Relaxed surfaces of SmCaAlSiO6 (R3)

Miller indices refer to the conventional cell with roughly a = 5.2 Å, c = 12.6 Å. A slab's termination, or an adsorbate's site, needn't be the most stable one. Unless it was free, the lattice is the bulk crystal's, which may come from another functional.

A (01-15) slab (5 Al, 5 Ca, 30 O, 5 Si and 5 Sm atoms), relaxed in r2SCAN with the first 17 atoms held:
50
Lattice="5.184 0 0 2.592 8.5805 0 0 0 26.412" pbc="T T F"
O 3.822 5.6 11.148
Al 2.592 6.957 11.62
O 5.394 3.86 12.125
O 6.549 8.319 12.09
Ca 2.592 3.835 12.173
O 4.035 7.993 12.273
Si 2.592 0.711 12.721
O 3.744 2.002 13.167
O 1.23 1.685 13.345
O 2.376 6.139 13.313
Sm 5.184 6.165 13.267
Al 5.184 3.042 13.817
O 3.957 4.404 14.287
O 5.394 8.525 14.322
Ca 2.592 8.501 14.371
O 1.443 4.078 14.47
Si 2.592 5.376 14.918
O 2.467 7.383 7.542
O 2.78 3.414 7.779
Ca 5.094 3.209 7.901
Si 5.144 0.037 8.53
O 1.099 1.218 8.54
O 3.783 0.901 8.835
Sm 2.614 5.407 8.826
O 4.985 5.351 8.88
Al 2.558 2.304 9.249
O 1.301 3.575 9.898
O 2.833 7.848 9.988
O 4.009 3.293 10.093
Ca 5.182 7.753 10.073
Si 5.176 4.622 10.492
O 6.366 5.914 10.913
O 2.358 1.423 11.046
Sm 5.182 1.579 11.168
O 3.76 6.651 15.315
O 4.947 2.203 15.428
Sm 2.566 2.183 15.479
O 6.443 6.362 15.543
Al 5.179 7.686 16.194
O 1.3 0.485 16.527
O 2.796 4.586 16.509
Ca 5.186 4.648 16.598
O 4.086 0.187 16.804
Si 5.146 1.547 16.97
O 1.158 2.698 17.509
O 3.91 2.501 17.708
Sm 2.665 6.692 17.743
O 4.917 6.686 17.672
Al 2.58 3.585 18.091
O 2.416 4.967 19.049

A (01-15) slab (5 Al, 5 Ca, 30 O, 5 Si and 5 Sm atoms), relaxed in r2SCAN with the first 17 atoms held:
50
Lattice="5.184 0 0 2.592 8.5805 0 0 0 26.3471" pbc="T T F"
Al 5.184 1.541 11.472
O 3.957 2.903 11.942
Ca 2.592 7 12.025
O 5.394 7.024 11.976
O 1.443 2.577 12.125
Si 2.592 3.875 12.573
O 3.744 5.166 13.019
Sm 2.592 0.75 13.119
O 4.968 0.723 13.165
O 6.414 4.85 13.197
Al 5.184 6.207 13.669
O 3.957 7.569 14.139
O 2.802 3.109 14.174
Ca 5.184 3.085 14.222
O 6.627 7.243 14.322
Si 2.592 8.541 14.77
O 1.152 1.251 15.217
O 5.073 2.058 7.386
Si 5.193 3.272 8.4
O 6.446 4.293 8.552
O 2.365 0.12 8.765
Sm 0.074 0.164 8.755
O 3.844 4.102 8.818
Al 2.56 5.362 9.342
O 6.594 6.805 9.622
O 5.404 2.352 9.816
O 3.979 6.509 9.848
Ca 2.593 2.296 9.888
Si 5.188 7.8 10.222
O 3.797 0.481 10.772
O 1.242 0.203 10.975
O 2.363 4.632 10.976
Sm 5.155 4.774 11.012
Sm 2.603 5.369 15.345
O 3.828 0.924 15.39
O 4.96 5.476 15.412
Al 2.585 2.277 15.906
O 1.335 3.685 16.291
O 2.817 7.736 16.341
Ca 5.194 7.743 16.402
O 3.966 3.424 16.464
Si 5.161 4.608 17.096
O 6.351 5.893 17.495
O 2.407 1.547 17.591
Sm 5.221 1.471 17.594
O 3.783 5.622 17.706
Al 2.562 6.893 17.937
Ca 2.528 3.709 18.446
O 5.353 3.637 18.52
O 7.612 8.284 18.889

A (02-21) slab (10 Al, 10 Ca, 60 O, 10 Si and 10 Sm atoms), relaxed in r2SCAN with the first 36 atoms held:
100
Lattice="5.184 0 0 0 17.0629 0 0 0 26.5594" pbc="T T F"
O 4.035 3.475 11.26
O 1.443 12.006 11.26
Al 2.592 2.312 11.646
Al 0 10.844 11.646
O 1.152 1.15 12.038
O 3.744 9.681 12.038
O 0.21 5.396 12.15
O 2.802 13.927 12.15
Ca 2.592 5.418 12.2
Ca 0 13.949 12.2
O 3.822 1.086 12.395
O 1.23 9.618 12.395
Si 2.592 8.517 12.752
Si 0 17.048 12.752
O 3.957 7.412 13.102
O 1.365 15.944 13.102
Sm 0 3.083 13.304
Sm 2.592 11.614 13.304
O 2.376 3.102 13.353
O 4.968 11.633 13.353
O 1.443 7.347 13.47
O 4.035 15.878 13.47
Al 0 6.184 13.856
Al 2.592 14.716 13.856
O 3.744 5.022 14.247
O 1.152 13.553 14.247
O 0.21 0.736 14.36
Ca 2.592 0.758 14.409
Ca 0 9.29 14.409
O 2.802 9.268 14.36
O 1.23 4.958 14.605
O 3.822 13.49 14.605
Si 2.592 3.857 14.962
Si 0 12.389 14.962
O 3.957 2.753 15.312
O 1.365 11.284 15.312
O 2.409 1.835 7.582
O 4.985 10.427 7.562
O 2.763 5.84 7.796
Ca 5.069 6.086 7.907
O 1.302 8.181 8.474
Si 0.037 9.196 8.529
Si 2.652 0.622 8.579
O 3.997 16.769 8.624
Sm 2.601 3.844 8.801
O 4.992 3.886 8.903
O 3.982 8.174 8.901
Sm 0.073 12.308 8.922
O 2.365 12.245 8.963
O 1.373 16.743 9.021
Al 2.549 6.937 9.281
Al 5.15 15.607 9.505
O 3.869 14.281 9.73
O 1.117 5.854 9.847
O 2.848 1.464 10.021
Ca 0.028 1.621 9.996
O 0.241 10.009 9.982
Ca 2.615 10.097 10.044
O 1.258 14.31 10.063
O 3.846 5.795 10.188
Si 2.616 13.158 10.413
Si 5.176 4.64 10.52
O 1.38 3.53 10.846
O 3.987 12.039 10.857
O 2.374 7.803 11.067
Sm 5.181 7.664 11.173
Sm 2.583 16.2 11.17
O 4.965 16.295 11.151
Sm 2.575 7.002 15.542
O 4.952 7.004 15.475
Sm 5.18 15.537 15.547
O 2.373 15.45 15.61
O 1.454 2.714 15.686
O 4.061 11.233 15.686
Al 5.176 1.542 16.095
Al 2.617 10.084 16.244
O 3.79 0.285 16.419
O 2.831 4.667 16.523
O 1.208 8.796 16.549
O 0.215 13.185 16.555
O 1.213 0.28 16.735
Ca 0.038 4.516 16.725
Ca 2.623 13.135 16.652
O 3.974 8.875 16.926
Si 5.149 7.624 17.03
Si 2.555 16.304 17.29
O 1.263 6.556 17.524
O 2.33 11.073 17.717
O 3.911 15.165 17.661
O 4.992 2.315 17.778
Sm 2.602 2.367 17.822
O 4.045 6.566 17.834
Sm 0.078 10.977 17.789
O 1.354 15.179 17.987
Al 2.624 5.57 18.124
Al 0.024 14.049 18.152
Ca 5.096 0.1 18.659
O 2.748 0.23 18.714
O 2.351 4.18 19.054
O 4.953 12.682 19.102

A (01-18) slab (7 Al, 7 Ca, 42 O, 7 Si and 7 Sm atoms), relaxed in r2SCAN with the first 26 atoms held:
70
Lattice="5.184 0 0 0 12.6872 0 0 0 25.7752" pbc="T T F"
Si 0 3.128 11.405
Ca 0 6.301 11.406
O 2.802 6.333 11.363
Al 0 9.471 11.402
Sm 0 12.643 11.401
O 2.376 12.609 11.442
O 1.152 4.323 12.068
O 3.957 10.731 12.101
O 3.822 3.98 12.188
O 1.443 10.379 12.225
O 0.21 2.097 12.849
Ca 2.592 2.064 12.892
Al 2.592 5.235 12.888
Sm 2.592 8.406 12.887
O 4.968 8.372 12.928
Si 2.592 11.579 12.891
O 3.744 0.086 13.554
O 1.365 6.495 13.587
O 4.035 6.142 13.711
O 1.23 12.431 13.674
O 2.802 10.547 14.335
Al 0 0.998 14.374
O 2.376 4.136 14.414
Sm 0 4.17 14.373
Si 0 7.343 14.377
Ca 0 10.515 14.379
O 0.14 4.31 7.299
O 5.091 10.648 7.423
Ca 5.129 2.364 8.126
O 2.805 2.363 8.501
Sm 0.114 8.589 8.458
O 2.368 8.551 8.532
Al 0.035 5.353 8.587
Si 5.144 11.669 8.627
O 1.095 0.104 8.938
O 4.021 6.585 9.029
O 1.48 6.182 9.192
O 3.771 12.378 9.155
Al 2.592 1.084 9.745
Si 2.616 7.393 9.818
Sm 2.58 4.091 9.926
O 0.233 10.568 9.895
O 4.976 4.175 9.959
Ca 2.594 10.496 10.004
O 1.333 2.248 10.634
O 3.79 8.568 10.563
O 1.23 8.234 10.699
O 4.027 1.905 10.77
O 1.154 8.547 15.019
O 3.953 2.241 15.063
O 1.406 1.908 15.172
O 3.857 8.197 15.174
Sm 2.592 0.031 15.783
O 0.217 6.285 15.826
Ca 2.607 6.295 15.827
O 4.969 12.569 15.877
Si 2.584 3.057 15.985
Al 2.607 9.383 15.996
O 3.722 4.281 16.569
O 1.441 10.774 16.644
O 1.169 3.891 16.72
O 4.098 10.334 16.861
Si 0.044 11.479 17.148
O 2.786 1.861 17.214
Al 5.152 5.083 17.205
O 2.337 8.161 17.307
Sm 0.112 8.123 17.433
Ca 5.133 1.838 17.47
O 5.067 6.233 18.433
O 0.091 12.434 18.385
